Relaxed structures: Fm-3m Co2MnSi(110) on Fm-3m Pt(110)

3 cells of Co2MnSi(110) on 6 of Pt(110), with [1-12] along [1-1-1]; the film is strained by −0.1% and −0.1% in the plane and +0.1% along its normal. The learned potential PET-MAD placed the film on the substrate, for up to three pairs of terminations. DFT then relaxed up to 6 Å on each side of the interface, with the rest of the substrate held and the rest of the film rigid, and the same atoms of each slab alone.

The interface (36 Co, 18 Mn, 54 Pt and 18 Si atoms), relaxed in r2SCAN+rVV10:
126
Lattice="5.5655 3.9354 0 -5.5655 7.8708 0 0 0 36" pbc="T T F"
Pt -2.772 3.937 6.562
Pt 0.011 3.937 6.562
Pt 2.793 3.937 6.562
Pt -5.555 7.873 6.562
Pt -2.772 7.872 6.562
Pt 0.011 7.872 6.562
Pt -1.384 1.969 7.74
Pt 1.399 1.969 7.74
Pt -4.167 5.904 7.74
Pt -1.384 5.904 7.74
Pt 1.399 5.904 7.74
Pt -1.384 9.84 7.74
Pt 0.004 0.002 9.24
Pt -2.779 3.937 9.24
Pt 0.004 3.937 9.24
Pt 2.787 3.937 9.24
Pt -2.779 7.873 9.24
Pt 0.004 7.873 9.24
Pt -1.389 1.968 10.625
Pt 1.393 1.968 10.625
Pt -4.172 5.904 10.625
Pt -1.389 5.904 10.625
Pt 1.393 5.904 10.625
Pt -1.389 9.839 10.625
Pt 0 0 11.989
Pt -2.783 3.935 11.989
Pt 0 3.935 11.989
Pt 2.783 3.935 11.989
Pt -2.783 7.871 11.989
Pt 0 7.871 11.989
Pt 1.381 1.959 13.406
Pt -1.381 5.89 13.392
Pt 1.4 5.912 13.406
Pt 4.173 5.903 13.437
Pt 1.39 9.838 13.388
Pt -1.404 9.851 13.392
Pt -2.801 7.855 14.75
Pt -2.752 3.942 14.815
Pt 0.01 3.919 14.792
Pt 5.53 3.93 14.815
Pt 2.769 3.953 14.791
Pt 0.013 7.887 14.75
Pt -1.369 5.947 16.149
Pt -1.421 9.795 16.149
Pt 1.322 1.933 16.198
Pt 1.454 5.939 16.197
Pt 1.388 9.839 16.168
Pt 4.171 5.904 16.32
Pt 2.725 3.881 17.532
Pt 0.05 3.991 17.532
Pt 0.049 7.8 17.484
Pt -2.84 7.942 17.484
Pt -2.714 4.153 17.657
Pt -0.076 11.589 17.657
Mn 0.508 1.451 19.41
Co 2.892 2.046 19.364
Co -0.12 5.826 19.365
Mn 2.266 6.42 19.409
Co -1.025 3.306 19.639
Si 1.386 3.936 19.619
Co 3.797 4.565 19.639
Co -3.737 7.181 19.618
Mn -1.397 7.872 19.58
Co 0.944 8.561 19.618
Si -2.396 5.25 19.732
Si -0.397 10.492 19.731
Co 0.028 0.046 21.548
Co 0.933 2.63 21.513
Mn 3.256 3.265 21.519
Mn -0.485 4.607 21.519
Co 1.837 5.243 21.513
Si 4.168 5.904 21.535
Si 0.457 7.196 21.516
Co 2.743 7.825 21.548
Si -3.252 8.547 21.516
Co -1.865 6.578 21.568
Co -0.931 9.165 21.568
Mn 1.385 9.839 21.589
Mn 0.464 1.326 23.516
Co 2.779 1.971 23.502
Co -0.937 3.283 23.499
Si 1.386 3.936 23.507
Co 3.708 4.588 23.5
Si -2.33 5.235 23.514
Co -0.007 5.901 23.503
Mn 2.308 6.545 23.516
Co -3.709 7.224 23.52
Mn -1.397 7.871 23.53
Co 0.916 8.518 23.52
Si -0.463 10.507 23.515
Co 0.922 2.624 25.481
Mn 3.242 3.28 25.481
Co 5.56 3.936 25.481
Mn -0.469 4.591 25.481
Co 1.85 5.247 25.481
Si 4.169 5.903 25.481
Co -1.86 6.559 25.481
Si 0.459 7.215 25.481
Co 2.778 7.871 25.481
Si -3.252 8.527 25.481
Co -0.933 9.183 25.481
Mn 1.386 9.839 25.481
Mn 0.459 1.312 27.455
Co 2.778 1.968 27.455
Co -0.933 3.28 27.455
Si 1.386 3.936 27.455
Co 3.705 4.591 27.455
Si -2.324 5.247 27.455
Co -0.005 5.903 27.455
Mn 2.314 6.559 27.455
Co -3.715 7.215 27.455
Mn -1.397 7.871 27.455
Co 0.922 8.527 27.455
Si -0.469 10.495 27.455
Co 0.922 2.624 29.428
Mn 3.242 3.28 29.428
Co 5.56 3.936 29.428
Mn -0.469 4.591 29.428
Co 1.85 5.247 29.428
Si 4.169 5.903 29.428
Co -1.86 6.559 29.428
Si 0.459 7.215 29.428
Co 2.778 7.871 29.428
Si -3.252 8.527 29.428
Co -0.933 9.183 29.428
Mn 1.386 9.839 29.428

The strained slab of Fm-3m Co2MnSi(110) alone (36 Co, 18 Mn and 18 Si atoms), relaxed in r2SCAN+rVV10:
72
Lattice="5.5655 3.9354 0 -5.5655 7.8708 0 0 0 23.04" pbc="T T F"
Mn 0.47 1.305 6.533
Mn 2.325 6.553 6.533
Mn -1.385 7.864 6.533
Co 2.815 2.035 6.598
Co -0.896 3.347 6.598
Co 3.691 4.511 6.598
Co -0.019 5.823 6.598
Co -3.73 7.134 6.598
Co 0.959 8.594 6.598
Si 1.397 3.929 6.688
Si -2.313 5.241 6.688
Si -0.458 10.488 6.688
Si -1.385 1.961 8.523
Si 0.47 7.208 8.523
Si -3.24 8.52 8.523
Co 0.01 0.009 8.578
Co 0.93 2.602 8.578
Mn 3.253 3.273 8.582
Mn -0.458 4.585 8.582
Co 1.865 5.256 8.578
Mn -4.168 5.897 8.582
Co -1.845 6.568 8.578
Co 2.785 7.849 8.578
Co -0.926 9.161 8.578
Mn 0.47 1.305 10.547
Co -0.924 3.27 10.537
Si 1.397 3.929 10.536
Co 3.719 4.588 10.537
Si -2.313 5.241 10.536
Co 0.008 5.9 10.537
Mn 2.325 6.553 10.547
Co -3.702 7.212 10.537
Mn -1.385 7.864 10.547
Co 0.932 8.517 10.537
Co -2.779 9.829 10.537
Si -0.458 10.488 10.536
Si -1.385 1.961 12.507
Co 0.934 2.617 12.507
Mn 3.253 3.273 12.507
Co -2.777 3.929 12.507
Mn -0.458 4.585 12.507
Co 1.861 5.241 12.507
Mn -4.168 5.897 12.507
Co -1.849 6.553 12.507
Si 0.47 7.208 12.507
Co -5.559 7.864 12.507
Si -3.24 8.52 12.507
Co -0.922 9.176 12.507
Mn 0.47 1.305 14.48
Co -0.921 3.273 14.48
Si 1.397 3.929 14.48
Co 3.716 4.585 14.48
Si -2.313 5.241 14.48
Co 0.006 5.897 14.48
Mn 2.325 6.553 14.48
Co -3.704 7.208 14.48
Mn -1.385 7.864 14.48
Co 0.934 8.52 14.48
Co -2.777 9.832 14.48
Si -0.458 10.488 14.48
Si -1.385 1.961 16.453
Co 0.934 2.617 16.453
Mn 3.253 3.273 16.453
Co -2.777 3.929 16.453
Mn -0.458 4.585 16.453
Co 1.861 5.241 16.453
Mn -4.168 5.897 16.453
Co -1.849 6.553 16.453
Si 0.47 7.208 16.453
Co -5.559 7.864 16.453
Si -3.24 8.52 16.453
Co -0.922 9.176 16.453
